Relaxed crystal structures

Na3Li2SbO5 (C2/m), relaxed in r2SCAN:
{"group": "C2/m", "cell": {"a": 10.132, "b": 4.232, "c": 6.345, "beta": 107.96}, "sites": [["Na", "2a", 0, 0, 0], ["Na", "4i", 0.2997, 0, 0.1647], ["Li", "4i", 0.3093, 0, 0.6124], ["Sb", "2c", 0, 0, 0.5], ["O", "2d", 0, 0.5, 0.5], ["O", "4i", 0.1448, 0, 0.3512], ["O", "4i", 0.1486, 0, 0.7906]]}

Li5SbO5 (C2/m), relaxed in PBE0:
{"group": "C2/m", "cell": {"a": 9.69, "b": 3.993, "c": 5.788, "beta": 108.94}, "sites": [["Li", "2a", 0, 0, 0], ["Li", "4i", 0.2856, 0, 0.1555], ["Li", "4i", 0.31, 0, 0.639], ["Sb", "2c", 0, 0, 0.5], ["O", "2d", 0, 0.5, 0.5], ["O", "4i", 0.1435, 0, 0.3261], ["O", "4i", 0.1569, 0, 0.8161]]}

KSbO(OH)4 (P4/m), relaxed in r2SCAN:
{"group": "P4/m", "cell": {"a": 5.626, "c": 3.909}, "sites": [["Sb", "1a", 0, 0, 0], ["O", "1b", 0, 0, 0.5], ["K", "1d", 0.5, 0.5, 0.5], ["O", "4j", 0.2647, 0.2374, 0], ["H", "4j", 0.1994, 0.3978, 0]]}

KSbO(OH)4 (P-1), relaxed in r2SCAN:
{"group": "P-1", "cell": {"a": 5.901, "b": 6.43, "c": 7.162, "alpha": 96.24, "beta": 107.07, "gamma": 111.74}, "sites": [["K", "2i", 0.19, 0.0391, 0.2807], ["Sb", "2i", 0.4702, 0.6573, 0.1561], ["O", "2i", 0.218, 0.6, 0.2985], ["O", "2i", 0.2399, 0.7568, 0.9595], ["O", "2i", 0.2924, 0.328, 0.996], ["O", "2i", 0.3002, 0.4141, 0.6131], ["O", "2i", 0.3278, 0.016, 0.6948], ["H", "2i", 0.0754, 0.6237, 0.875], ["H", "2i", 0.1519, 0.4121, 0.6467], ["H", "2i", 0.2735, 0.5439, 0.4192], ["H", "2i", 0.3149, 0.9184, 0.7922]]}

Li5SbO5 (C2/m), relaxed in r2SCAN:
{"group": "C2/m", "cell": {"a": 9.968, "b": 8.806, "c": 5.107, "beta": 102.69}, "sites": [["Sb", "4g", 0, 0.1791, 0], ["Li", "2b", 0, 0.5, 0], ["Li", "2c", 0, 0, 0.5], ["Li", "4h", 0, 0.3001, 0.5], ["Li", "4i", 0.2596, 0, 0.1979], ["Li", "8j", 0.2683, 0.3047, 0.2723], ["O", "4i", 0.1087, 0, 0.8805], ["O", "8j", 0.1112, 0.3353, 0.8695], ["O", "8j", 0.1257, 0.1726, 0.3539]]}

CsSbO(OH)4 (P-1), relaxed in r2SCAN:
{"group": "P-1", "cell": {"a": 6.518, "b": 6.564, "c": 7.504, "alpha": 90.44, "beta": 109.49, "gamma": 112.62}, "sites": [["Cs", "2i", 0.1683, 0.0156, 0.287], ["Sb", "2i", 0.4599, 0.633, 0.1422], ["O", "2i", 0.2204, 0.5573, 0.2667], ["O", "2i", 0.2475, 0.7307, 0.9349], ["O", "2i", 0.3156, 0.3247, 0.9959], ["O", "2i", 0.3323, 0.4546, 0.633], ["O", "2i", 0.3684, 0.0575, 0.7222], ["H", "2i", 0.083, 0.6171, 0.8744], ["H", "2i", 0.2743, 0.5444, 0.6891], ["H", "2i", 0.2787, 0.5212, 0.3959], ["H", "2i", 0.34, 0.9484, 0.8103]]}
